Relaxed structures: P63/mmc Ho(10-11) on Pnma YF3(010)

5 cells of Ho(10-11) on 4 of YF3(010), with [4-51-3] along [102]; the film is strained by +0.2% and −3.4% in the plane and +1.2% along its normal. The learned potential PET-MAD placed the film on the substrate, for up to three pairs of terminations. DFT then relaxed up to 6 Å on each side of the interface, with the rest of the substrate held and the rest of the film rigid, and the same atoms of each slab alone.

The interface (F144Ho50Y48), relaxed in r2SCAN+rVV10:
242
Lattice="8.6792 6.3697 0 -8.6792 6.3697 0 0 0 48" pbc="T T F"
F -0.599 1.006 7.378
F -1.571 4.191 7.378
F 2.769 4.191 7.378
F -4.939 7.376 7.378
F -0.599 7.376 7.378
F 3.741 7.376 7.378
F -1.571 10.561 7.378
F 2.769 10.561 7.378
Y -1.828 2.375 8.647
Y 2.512 2.375 8.647
F -3.891 3.318 8.603
F 0.448 3.318 8.603
Y -4.68 5.559 8.646
Y -0.341 5.559 8.646
Y 3.999 5.559 8.646
F -6.954 6.501 8.602
F -2.614 6.501 8.602
F 1.725 6.501 8.602
F 6.065 6.501 8.602
Y -1.828 8.745 8.647
Y 2.512 8.745 8.647
F -3.891 9.688 8.603
F 0.448 9.688 8.603
Y -0.341 11.929 8.646
F -0.55 1.052 9.963
F -1.619 4.237 9.964
F 2.72 4.237 9.964
F -4.889 7.422 9.963
F -0.55 7.422 9.963
F 3.79 7.422 9.963
F -1.62 10.607 9.964
F 2.72 10.607 9.964
F -2.689 2.14 10.797
F 1.651 2.14 10.797
F -3.819 5.327 10.797
F 0.52 5.327 10.797
F 4.86 5.327 10.797
F -2.689 8.51 10.797
F 1.651 8.51 10.797
F 0.52 11.697 10.797
Y 0.272 0.836 12.089
F -0.369 3.051 12.098
F 3.97 3.051 12.098
Y -2.446 4.021 12.089
Y 1.893 4.021 12.089
F -6.138 6.234 12.099
F -1.799 6.234 12.099
F 2.541 6.234 12.099
F 6.88 6.234 12.099
Y -4.067 7.206 12.089
Y 0.273 7.206 12.089
Y 4.612 7.206 12.089
F -0.369 9.421 12.098
F 3.97 9.421 12.098
Y -2.446 10.391 12.089
Y 1.893 10.391 12.089
F -2.68 2.127 13.378
F 1.659 2.127 13.378
F -3.829 5.311 13.378
F 0.511 5.311 13.378
F 4.85 5.311 13.378
F -2.68 8.496 13.378
F 1.659 8.496 13.378
F 0.511 11.681 13.378
F -0.511 1.058 14.24
F -1.659 4.243 14.24
F 2.68 4.243 14.24
F -4.85 7.428 14.24
F -0.511 7.428 14.24
F 3.829 7.428 14.24
F -1.659 10.613 14.24
F 2.68 10.613 14.24
Y -1.898 2.351 15.518
Y 2.441 2.351 15.518
F -3.97 3.319 15.518
F 0.369 3.319 15.518
Y -4.611 5.535 15.518
Y -0.272 5.535 15.518
Y 4.068 5.535 15.518
F -6.879 6.504 15.518
F -2.539 6.504 15.518
F 1.801 6.504 15.518
F 6.14 6.504 15.518
Y -1.898 8.72 15.518
Y 2.441 8.72 15.518
F -3.97 9.689 15.518
F 0.369 9.689 15.518
Y -0.272 11.905 15.518
F -0.511 1.058 16.795
F -1.659 4.243 16.795
F 2.68 4.243 16.795
F -4.85 7.428 16.795
F -0.511 7.428 16.795
F 3.829 7.428 16.795
F -1.659 10.613 16.795
F 2.68 10.613 16.795
F -2.68 2.127 17.658
F 1.659 2.127 17.658
F -3.829 5.311 17.658
F 0.511 5.311 17.658
F 4.85 5.311 17.658
F -2.68 8.496 17.658
F 1.659 8.496 17.658
F 0.511 11.681 17.658
Y 0.272 0.834 18.935
F -0.369 3.051 18.935
F 3.97 3.051 18.935
Y -2.441 4.019 18.935
Y 1.898 4.019 18.935
F -6.14 6.236 18.935
F -1.801 6.236 18.935
F 2.539 6.236 18.935
F 6.879 6.236 18.935
Y -4.068 7.204 18.935
Y 0.272 7.204 18.935
Y 4.611 7.204 18.935
F -0.369 9.42 18.935
F 3.97 9.42 18.935
Y -2.441 10.389 18.935
Y 1.898 10.389 18.935
F -2.68 2.127 20.213
F 1.659 2.127 20.213
F -3.829 5.311 20.213
F 0.511 5.311 20.213
F 4.85 5.311 20.213
F -2.68 8.496 20.213
F 1.659 8.496 20.213
F 0.511 11.681 20.213
F -0.511 1.058 21.075
F -1.659 4.243 21.075
F 2.68 4.243 21.075
F -4.85 7.428 21.075
F -0.511 7.428 21.075
F 3.829 7.428 21.075
F -1.659 10.613 21.075
F 2.68 10.613 21.075
F -3.949 3.336 22.344
F 0.374 3.313 22.322
Y -0.271 5.516 22.338
Y 4.068 5.532 22.339
Y -1.899 8.731 22.344
Y 2.447 8.733 22.342
F -3.968 9.679 22.343
F 0.383 9.7 22.347
Y -1.885 2.356 22.361
Y 2.441 2.359 22.36
Y -4.612 5.529 22.365
F -6.881 6.506 22.354
F -2.549 6.499 22.364
F 1.805 6.507 22.359
F 6.146 6.516 22.353
Y -0.272 11.912 22.37
F 2.722 4.24 23.633
F -0.493 7.417 23.571
F 3.869 7.461 23.584
F -1.633 10.605 23.633
F -0.527 1.056 23.668
F -1.618 4.229 23.66
F -4.885 7.408 23.66
F 2.724 10.59 23.664
F 4.897 5.321 24.44
F -2.663 2.175 24.519
F 1.627 2.174 24.491
F -3.83 5.3 24.549
F 0.51 5.261 24.483
F -2.672 8.462 24.47
F 1.685 8.489 24.476
F 0.541 11.686 24.513
Y 0.253 7.19 25.637
F 2.57 6.279 25.676
Y 4.648 7.194 25.664
F -0.397 9.401 25.714
Y 0.35 0.805 25.813
F 4.039 3.089 25.762
Y 1.95 4.057 25.833
F -1.759 6.222 25.752
F 6.904 6.245 25.818
Y -4.079 7.201 25.754
Y 1.848 10.335 25.838
Y -2.45 10.383 25.804
Y -2.426 4.028 25.861
F -6.106 6.146 25.895
F 3.933 9.384 25.954
F -0.35 3 26.078
F 1.974 2.043 26.918
F 4.743 5.421 26.96
F 0.577 5.511 27.019
F -2.647 8.403 26.989
F 1.472 8.396 27.034
F -2.755 2.07 27.083
F -3.705 5.466 27.15
F 0.416 11.666 27.075
Ho -0.992 2.563 28.941
Ho 4.38 8.994 28.909
Ho 2.508 2.503 29.056
Ho -2.537 8.92 29.149
Ho -0.789 11.848 29.114
Ho 0.877 5.404 29.233
Ho 4.353 5.408 29.16
Ho 1.013 8.908 29.163
Ho -2.645 5.477 29.256
Ho -6.059 5.447 29.353
Ho 6.074 7.293 31.547
Ho 0.833 0.957 31.571
Ho -4.323 7.342 31.624
Ho -0.806 7.284 31.58
Ho 2.652 7.296 31.595
Ho -4.332 3.943 31.96
Ho -0.836 3.931 31.997
Ho 2.648 3.949 32.049
Ho 0.833 10.369 32.035
Ho -2.593 10.352 32.069
Ho -6.059 5.833 34.317
Ho -2.587 5.833 34.317
Ho 0.885 5.833 34.317
Ho 4.356 5.833 34.317
Ho 7.828 5.833 34.317
Ho -2.587 2.413 34.744
Ho 0.884 2.413 34.744
Ho -4.323 8.783 34.744
Ho -0.852 8.783 34.744
Ho 2.62 8.783 34.744
Ho -4.319 4.305 37.164
Ho -0.847 4.305 37.164
Ho 2.624 4.305 37.164
Ho -2.583 10.675 37.164
Ho 0.888 10.675 37.164
Ho -0.85 0.899 37.611
Ho -6.057 7.269 37.611
Ho -2.586 7.269 37.611
Ho 0.886 7.269 37.611
Ho 4.358 7.269 37.611
Ho -2.582 2.813 39.857
Ho 0.889 2.813 39.857
Ho -4.318 9.183 39.857
Ho -0.846 9.183 39.857
Ho 2.625 9.183 39.857
Ho -7.793 5.79 40.281
Ho -4.321 5.79 40.281
Ho -0.849 5.79 40.281
Ho 2.623 5.79 40.281
Ho 6.094 5.79 40.281

The strained slab of P63/mmc Ho(10-11) alone (Ho50), relaxed in r2SCAN+rVV10:
50
Lattice="8.6792 6.3697 0 -8.6792 6.3697 0 0 0 25.6" pbc="T T F"
Ho -0.841 2.522 7.278
Ho 2.631 2.521 7.278
Ho -2.576 8.894 7.282
Ho 0.895 8.889 7.275
Ho 4.367 8.894 7.282
Ho -6.047 5.425 7.623
Ho -2.575 5.426 7.62
Ho 0.897 5.425 7.627
Ho 4.368 5.426 7.621
Ho -0.839 11.796 7.623
Ho 0.896 0.958 9.834
Ho -4.311 7.327 9.833
Ho -0.84 7.327 9.834
Ho 2.633 7.328 9.834
Ho 6.104 7.327 9.833
Ho -4.31 3.952 10.28
Ho -0.84 3.95 10.278
Ho 2.634 3.95 10.278
Ho -2.575 10.322 10.28
Ho 0.897 10.319 10.275
Ho -6.046 5.84 12.591
Ho -2.574 5.84 12.591
Ho 0.897 5.84 12.591
Ho 4.369 5.84 12.591
Ho 7.841 5.84 12.591
Ho -2.575 2.421 13.018
Ho 0.897 2.421 13.018
Ho -4.311 8.79 13.018
Ho -0.839 8.79 13.018
Ho 2.633 8.79 13.018
Ho -4.306 4.312 15.439
Ho -0.835 4.312 15.439
Ho 2.637 4.312 15.439
Ho -2.571 10.682 15.439
Ho 0.901 10.682 15.439
Ho -0.837 0.906 15.886
Ho -6.045 7.276 15.886
Ho -2.573 7.276 15.886
Ho 0.899 7.276 15.886
Ho 4.37 7.276 15.886
Ho -2.569 2.821 18.131
Ho 0.902 2.821 18.131
Ho -4.305 9.19 18.131
Ho -0.834 9.19 18.131
Ho 2.638 9.19 18.131
Ho -7.78 5.798 18.555
Ho -4.308 5.798 18.555
Ho -0.836 5.798 18.555
Ho 2.635 5.798 18.555
Ho 6.107 5.798 18.555
